Relaxed structures from a DFT study of Be on In's site at the In core of the 30° Shockley partial in InP (F-43m)

They can include metastable forms and reference structures, such as a clean host or a free molecule. Learned potentials proposed many of the starting structures, and made any amorphous part.

The defect in the dipole's cell (BeIn287P288, charge -1), relaxed in r2SCAN:
576
Lattice="22.3452 -20.4671 0.9988 21.172 20.4671 -0.9253 0 0 16.707" pbc="T T T"
P 12.999 9.791 -0.405
In 27.551 7.215 -0.255
P 27.517 9.774 -0.255
In 15.428 10.631 -0.275
In 29.914 10.641 -0.339
P 17.894 6.384 -0.227
P 25.144 6.369 -0.195
In 20.314 7.224 -0.192
P 20.284 9.781 -0.206
In 22.698 10.627 -0.202
P 15.465 13.192 -0.248
P 22.699 13.185 -0.161
In 17.889 14.044 -0.171
In 25.105 14.037 -0.196
In 25.218 3.811 -0.135
P 17.965 16.601 -0.076
P 25.13 16.593 -0.112
In 20.388 17.475 -0.054
In 15.861 0.438 0.034
In 22.94 0.402 0.022
P 13.522 -0.481 0.14
In 27.968 -3.015 0.233
In 13.552 -3.038 0.294
P 30.522 -7.229 0.391
P 32.974 -3.741 0.368
In 11.181 -6.57 0.486
In 32.939 -6.322 0.483
P 11.227 -4.052 0.496
P 8.739 -7.282 0.622
In 6.346 -3 0.741
In 35.414 -2.923 0.848
P 6.392 -0.436 0.874
In 4.058 0.483 0.995
P 42.965 -0.435 1.101
In 40.571 0.435 1.167
P 4.403 3.016 1.244
P 35.624 -0.39 1.278
In 6.854 3.844 1.305
P 6.914 6.397 1.42
In 35.934 3.892 1.517
P 9.975 -0.636 1.633
P 35.984 6.443 1.557
In 9.35 7.21 1.617
P 11.891 2.923 1.719
P 33.528 3.129 1.69
In 31.151 7.285 1.703
P 31.139 9.833 1.732
In 11.782 10.674 1.665
In 14.302 3.826 1.844
P 14.242 6.383 1.764
P 28.765 6.383 1.827
P 16.651 9.785 1.825
In 26.314 10.625 1.84
In 28.826 3.82 1.888
P 21.525 6.372 1.904
In 16.668 7.226 1.851
In 23.937 7.219 1.893
P 23.905 9.778 1.884
In 19.072 10.632 1.882
P 19.092 13.191 1.921
P 26.306 13.183 1.877
In 21.506 14.047 1.937
P 31.265 -0.455 1.978
P 19.184 2.966 1.953
P 26.427 2.96 1.956
In 21.597 3.815 1.968
P 21.567 16.605 2.03
In 23.977 17.475 2.002
P 24.303 -10.548 2.134
P 24.173 -0.458 2.106
In 12.245 0.411 2.144
In 19.351 0.413 2.131
In 26.572 0.402 2.069
In 21.938 -16.594 2.247
P 21.938 -3.897 2.245
P 16.947 -0.432 2.184
P 19.535 -17.474 2.298
P 22.011 -14.045 2.329
In 24.397 -13.098 2.303
In 19.704 -9.81 2.302
In 22.04 -6.475 2.267
In 17.108 -2.988 2.297
In 24.336 -3.016 2.26
In 33.51 0.661 2.331
In 17.219 -13.181 2.389
P 17.263 -10.629 2.41
In 26.752 -9.82 2.376
P 26.842 -7.257 2.375
P 19.598 -7.249 2.353
In 14.761 -6.41 2.446
P 14.71 -3.85 2.409
P 29.225 -3.846 2.354
In 31.643 -2.955 2.391
In 29.256 -6.406 2.455
In 9.964 -3.102 2.479
P 31.715 -10.683 2.559
In 12.388 -9.822 2.567
P 12.361 -7.27 2.61
P 34.159 -7.218 2.599
In 7.534 -6.434 2.719
In 36.593 -6.398 2.828
P 7.559 -3.881 2.779
In 7.824 0.437 2.804
P 36.658 -3.838 2.919
In 39.105 -3.004 3.018
P 2.975 -0.432 3.101
P 39.373 -0.456 3.237
In 0.587 0.448 3.161
In 36.982 0.377 3.351
P 8.132 2.936 3.377
P 37.102 2.961 3.572
In 10.589 3.73 3.745
P 10.579 6.313 3.728
In 34.785 7.271 3.662
In 32.384 3.987 3.806
P 32.352 6.517 3.795
In 12.996 7.215 3.834
P 12.999 9.788 3.773
In 29.932 10.657 3.832
In 27.559 7.233 3.917
P 27.528 9.791 3.919
In 15.425 10.637 3.903
P 15.453 13.201 3.929
P 15.525 2.969 3.97
P 30.039 2.967 3.963
In 17.955 3.811 4.026
In 25.218 3.815 4.036
P 17.887 6.37 3.952
P 25.153 6.374 3.978
In 20.307 7.219 3.987
P 20.286 9.779 3.971
In 22.701 10.632 3.976
P 22.715 13.193 4.014
In 17.878 14.044 4.011
In 25.125 14.054 3.98
In 30.122 0.385 4.106
P 22.815 2.961 4.062
P 17.945 16.601 4.113
P 25.19 16.617 4.062
In 20.365 17.47 4.127
P 20.586 -0.464 4.2
P 27.732 -0.455 4.196
In 15.662 0.422 4.235
In 22.976 0.406 4.185
P 23.129 -17.463 4.333
In 25.539 -16.569 4.325
In 20.735 -3.026 4.326
In 18.321 -16.621 4.396
P 25.603 -14.009 4.398
In 20.805 -13.198 4.421
In 23.249 -9.815 4.353
P 23.206 -7.253 4.425
In 18.395 -6.409 4.437
P 18.323 -3.85 4.377
P 25.561 -3.853 4.375
In 27.978 -3.001 4.416
P 13.221 -0.436 4.37
P 18.395 -14.061 4.471
In 28.033 -13.192 4.493
P 20.823 -10.644 4.451
P 28.043 -10.633 4.48
In 16.041 -9.804 4.506
P 15.985 -7.251 4.516
In 25.62 -6.414 4.452
P 32.986 -3.731 4.541
In 13.479 -2.989 4.476
P 13.628 -10.652 4.616
In 30.478 -9.797 4.614
P 30.523 -7.223 4.563
In 11.119 -6.362 4.672
In 32.942 -6.316 4.657
P 11.059 -3.768 4.69
P 8.735 -7.256 4.798
In 6.433 -2.99 4.909
In 35.453 -2.97 5.02
P 6.734 -0.43 4.999
In 4.289 0.45 5.133
In 33.595 0.653 5.13
P 42.886 -0.438 5.291
In 40.494 0.433 5.372
P 4.433 3.007 5.4
P 35.842 -0.472 5.483
In 6.875 3.83 5.46
P 6.92 6.391 5.577
In 35.956 3.896 5.678
P 35.983 6.445 5.741
In 9.352 7.213 5.783
In 11.776 10.675 5.836
P 11.838 2.888 5.927
P 33.568 3.104 5.863
P 14.226 6.36 5.947
In 31.146 7.297 5.901
P 31.14 9.842 5.911
In 14.272 3.795 6.033
In 28.817 3.829 6.03
P 28.761 6.39 6
In 16.655 7.214 6.027
P 16.644 9.776 5.999
In 26.315 10.62 6.017
P 19.193 2.963 6.125
P 26.419 2.967 6.13
In 21.604 3.814 6.142
P 21.528 6.371 6.079
In 23.94 7.217 6.067
P 23.905 9.775 6.06
In 19.068 10.626 6.057
P 19.094 13.186 6.093
P 26.3 13.175 6.06
In 21.508 14.047 6.108
P 31.471 -0.382 6.181
P 21.575 16.606 6.194
In 23.984 17.488 6.159
P 24.148 -0.451 6.301
P 16.97 -0.443 6.28
In 19.37 0.408 6.261
In 26.538 0.41 6.271
In 21.923 -16.605 6.429
P 21.927 -3.85 6.447
In 24.338 -3.004 6.449
P 19.514 -17.477 6.476
P 22.001 -14.051 6.511
In 24.413 -13.181 6.509
P 24.428 -10.627 6.511
In 19.63 -9.797 6.545
P 19.586 -7.24 6.542
In 22.003 -6.41 6.51
P 14.714 -3.861 6.534
P 29.257 -3.817 6.528
In 17.11 -2.997 6.452
In 17.216 -13.188 6.572
P 17.215 -10.634 6.61
In 26.853 -9.801 6.585
P 26.861 -7.238 6.558
In 14.768 -6.419 6.602
In 29.282 -6.382 6.634
In 31.678 -2.909 6.568
In 12.103 0.403 6.565
P 31.706 -10.68 6.725
In 12.393 -9.828 6.697
P 12.366 -7.278 6.698
P 34.155 -7.218 6.775
In 7.529 -6.449 6.907
In 9.927 -3.102 6.919
In 36.589 -6.402 7.017
P 7.526 -3.9 7
P 36.645 -3.844 7.127
In 39.084 -2.992 7.208
P 3.009 -0.416 7.191
In 7.68 0.457 7.233
In 0.61 0.445 7.279
P 39.313 -0.44 7.462
In 36.92 0.454 7.606
P 8.082 2.976 7.579
P 9.929 -0.627 7.743
P 37.102 3.009 7.763
In 34.768 7.28 7.842
In 10.555 3.751 7.941
P 10.565 6.33 7.907
P 12.99 9.793 7.949
In 32.368 3.902 7.955
P 32.357 6.457 7.962
In 12.988 7.22 8.011
In 29.92 10.641 8.014
P 15.556 2.972 8.142
P 30.001 3 8.129
P 17.895 6.381 8.126
In 27.554 7.217 8.099
P 20.284 9.78 8.147
P 27.521 9.775 8.098
In 15.423 10.63 8.079
P 15.463 13.192 8.106
In 30.178 0.451 8.211
P 22.813 2.963 8.244
In 17.972 3.826 8.197
In 25.22 3.814 8.218
P 25.146 6.372 8.158
In 20.314 7.223 8.162
In 22.699 10.627 8.152
P 22.699 13.185 8.192
In 17.887 14.043 8.183
In 25.105 14.038 8.157
P 25.13 16.594 8.241
P 27.784 -0.437 8.343
P 17.965 16.601 8.278
In 20.388 17.474 8.3
P 20.537 -0.441 8.392
In 15.863 0.437 8.387
In 22.941 0.407 8.376
P 23.137 -17.469 8.503
In 25.556 -16.597 8.499
In 20.709 -2.996 8.524
P 13.523 -0.482 8.493
In 18.333 -16.615 8.584
P 25.622 -14.042 8.599
In 20.806 -13.202 8.611
P 20.823 -10.645 8.64
In 23.239 -9.802 8.636
P 23.216 -7.243 8.613
In 18.373 -6.397 8.629
In 25.633 -6.401 8.637
P 18.298 -3.838 8.56
P 25.576 -3.841 8.552
In 13.555 -3.04 8.648
In 27.994 -2.984 8.587
P 18.397 -14.056 8.654
In 28.051 -13.213 8.667
P 28.076 -10.65 8.69
In 15.999 -9.798 8.705
P 15.961 -7.24 8.701
P 30.524 -7.227 8.745
P 32.974 -3.741 8.722
P 13.584 -10.629 8.801
In 30.501 -9.801 8.804
In 11.184 -6.571 8.839
In 32.942 -6.322 8.837
P 11.229 -4.054 8.849
P 8.741 -7.283 8.975
In 6.345 -2.998 9.095
In 35.414 -2.927 9.204
P 6.39 -0.433 9.229
In 4.057 0.489 9.353
P 42.965 -0.436 9.456
In 40.57 0.429 9.523
P 35.621 -0.395 9.636
P 4.396 3.025 9.609
In 6.85 3.846 9.662
P 6.908 6.401 9.78
In 35.93 3.888 9.874
P 35.975 6.439 9.914
P 9.975 -0.637 9.986
P 33.524 3.127 10.045
In 9.346 7.213 9.973
In 11.775 10.673 10.022
P 11.89 2.924 10.07
P 14.241 6.384 10.116
In 31.153 7.286 10.059
P 31.143 9.834 10.088
In 14.302 3.826 10.197
In 28.829 3.823 10.243
P 28.767 6.386 10.182
In 16.667 7.225 10.204
In 23.938 7.22 10.247
P 16.65 9.784 10.177
P 23.906 9.778 10.237
In 19.071 10.631 10.234
In 26.316 10.625 10.193
P 26.306 13.183 10.23
P 31.265 -0.454 10.332
P 19.185 2.965 10.308
P 26.429 2.967 10.311
In 21.598 3.815 10.322
P 21.525 6.372 10.258
P 19.091 13.19 10.274
In 21.506 14.046 10.29
In 26.575 0.41 10.425
P 21.567 16.604 10.384
In 23.977 17.475 10.356
P 16.948 -0.433 10.539
P 24.175 -0.447 10.463
In 12.245 0.412 10.495
In 19.353 0.411 10.492
In 21.937 -16.608 10.607
P 21.931 -3.848 10.619
In 24.343 -3.001 10.626
P 19.532 -17.48 10.654
P 22.006 -14.055 10.693
In 24.421 -13.193 10.705
In 19.628 -9.797 10.741
P 19.588 -7.24 10.714
P 26.852 -7.249 10.74
In 22.006 -6.407 10.706
P 29.23 -3.84 10.71
In 17.11 -2.988 10.656
In 31.649 -2.953 10.747
In 33.509 0.66 10.689
In 17.209 -13.191 10.755
P 17.214 -10.637 10.783
P 24.427 -10.638 10.762
In 26.85 -9.811 10.78
In 14.763 -6.41 10.806
In 29.27 -6.399 10.815
P 14.713 -3.851 10.764
In 9.964 -3.104 10.831
P 31.703 -10.679 10.925
In 12.394 -9.822 10.928
P 12.363 -7.27 10.965
P 34.157 -7.218 10.955
In 7.535 -6.435 11.071
P 7.559 -3.882 11.131
In 36.592 -6.399 11.182
In 7.825 0.437 11.158
P 36.657 -3.839 11.275
In 39.104 -3.005 11.373
P 2.975 -0.433 11.457
In 0.587 0.448 11.518
P 39.373 -0.457 11.594
In 36.982 0.377 11.706
P 8.132 2.936 11.73
P 37.102 2.961 11.927
In 34.786 7.271 12.023
In 10.589 3.73 12.098
P 10.579 6.313 12.082
P 12.998 9.788 12.126
In 32.384 3.987 12.162
P 32.353 6.517 12.151
In 12.996 7.215 12.187
In 29.932 10.656 12.187
P 15.525 2.969 12.323
P 30.039 2.967 12.318
P 17.887 6.371 12.305
P 25.153 6.375 12.333
In 20.307 7.219 12.34
In 27.559 7.233 12.272
P 20.286 9.779 12.323
P 27.529 9.791 12.273
In 15.425 10.636 12.255
In 22.701 10.632 12.329
P 15.453 13.2 12.283
In 25.125 14.053 12.333
P 22.815 2.962 12.418
In 17.955 3.812 12.38
In 25.218 3.816 12.392
P 22.715 13.193 12.368
In 17.878 14.043 12.365
P 25.191 16.616 12.415
In 22.975 0.407 12.544
In 30.122 0.385 12.461
P 17.944 16.6 12.468
In 20.364 17.47 12.481
P 20.586 -0.462 12.566
P 27.732 -0.455 12.551
In 15.662 0.422 12.59
P 23.129 -17.464 12.695
In 25.54 -16.572 12.709
P 25.561 -3.853 12.733
P 18.323 -3.849 12.737
In 20.735 -3.024 12.719
P 13.22 -0.436 12.721
In 18.322 -16.62 12.753
P 18.395 -14.061 12.831
P 25.602 -14.013 12.823
In 20.805 -13.198 12.794
P 20.822 -10.644 12.828
P 23.207 -7.254 12.801
In 18.396 -6.407 12.816
In 25.621 -6.413 12.824
In 13.479 -2.989 12.83
In 27.978 -3.001 12.774
In 28.032 -13.194 12.861
P 28.041 -10.635 12.906
In 16.042 -9.803 12.901
In 23.249 -9.815 12.913
P 15.986 -7.25 12.877
P 30.523 -7.224 12.925
P 32.987 -3.731 12.898
P 13.629 -10.652 12.984
In 30.476 -9.797 12.997
In 11.119 -6.362 13.027
In 32.942 -6.316 13.014
P 11.059 -3.768 13.043
P 8.735 -7.256 13.151
In 6.434 -2.994 13.262
In 35.454 -2.968 13.376
P 6.737 -0.434 13.351
In 4.292 0.441 13.49
In 33.595 0.653 13.488
P 42.884 -0.439 13.646
In 40.496 0.439 13.728
P 35.844 -0.469 13.841
P 4.441 2.994 13.767
In 6.879 3.828 13.817
P 6.925 6.387 13.938
In 35.96 3.9 14.035
P 35.992 6.449 14.098
In 9.354 7.211 14.139
P 33.572 3.106 14.219
In 11.781 10.675 14.193
P 11.839 2.888 14.279
P 14.227 6.36 14.298
In 31.144 7.296 14.257
P 31.136 9.841 14.268
In 14.272 3.795 14.386
In 28.814 3.825 14.385
P 21.527 6.372 14.432
P 28.76 6.388 14.355
In 16.656 7.214 14.38
In 23.939 7.217 14.421
P 16.646 9.776 14.351
P 23.904 9.775 14.413
In 19.069 10.625 14.409
In 26.313 10.619 14.37
P 19.094 13.185 14.446
P 26.299 13.175 14.413
P 31.469 -0.384 14.535
P 19.191 2.966 14.48
P 26.417 2.961 14.485
In 21.603 3.815 14.497
In 21.508 14.046 14.461
P 21.575 16.605 14.548
In 23.984 17.484 14.513
P 16.968 -0.441 14.635
In 19.367 0.413 14.622
In 26.533 0.403 14.627
P 24.145 -0.462 14.656
P 19.518 -17.471 14.832
In 21.925 -16.59 14.789
P 21.935 -3.9 14.819
In 17.108 -2.996 14.811
In 24.33 -3.018 14.813
P 22.006 -14.041 14.876
In 17.226 -13.178 14.939
In 24.392 -13.089 14.911
P 19.596 -7.248 14.902
P 26.853 -7.246 14.922
In 22.039 -6.478 14.949
P 14.711 -3.859 14.889
P 29.253 -3.823 14.883
In 31.673 -2.911 14.923
In 12.103 0.404 14.918
P 17.263 -10.626 14.983
In 19.704 -9.807 14.983
In 26.754 -9.81 14.986
In 14.767 -6.416 14.962
In 29.268 -6.389 14.992
P 31.716 -10.683 15.091
P 24.301 -10.543 15.138
In 12.389 -9.827 15.059
P 12.364 -7.277 15.054
P 34.157 -7.218 15.13
In 7.529 -6.45 15.261
In 9.928 -3.101 15.272
In 36.59 -6.402 15.372
P 7.527 -3.902 15.353
P 36.646 -3.844 15.482
P 3.007 -0.421 15.544
In 39.085 -2.99 15.562
In 0.61 0.447 15.633
In 7.681 0.453 15.585
P 39.315 -0.439 15.816
P 8.088 2.971 15.933
In 36.927 0.466 15.959
P 9.931 -0.627 16.097
P 37.119 3.023 16.116
In 34.769 7.281 16.196
In 10.558 3.749 16.295
In 32.365 3.898 16.308
P 10.571 6.326 16.261
P 32.358 6.455 16.316
In 12.991 7.219 16.364
P 15.555 2.974 16.496
P 29.998 2.991 16.483
In 30.166 0.438 16.565
P 22.811 2.959 16.597
In 17.97 3.83 16.551
P 20.537 -0.45 16.745
P 27.774 -0.46 16.696
P 23.139 -17.468 16.856
In 18.351 -16.582 16.937
In 25.555 -16.588 16.852
P 25.554 -3.896 16.905
P 18.299 -3.84 16.913
In 20.715 -3.009 16.876
P 18.442 -14.02 17.008
P 25.621 -14.039 16.953
In 28.045 -13.209 17.021
In 20.847 -13.095 16.965
P 28.07 -10.649 17.043
P 21.1 -10.548 16.992
Be 23.23 -9.796 16.986
P 23.216 -7.539 16.968
In 25.546 -6.476 16.989
In 18.379 -6.402 16.983
In 16.011 -9.801 17.059
P 15.963 -7.241 17.055
P 13.591 -10.629 17.155
In 30.49 -9.803 17.158
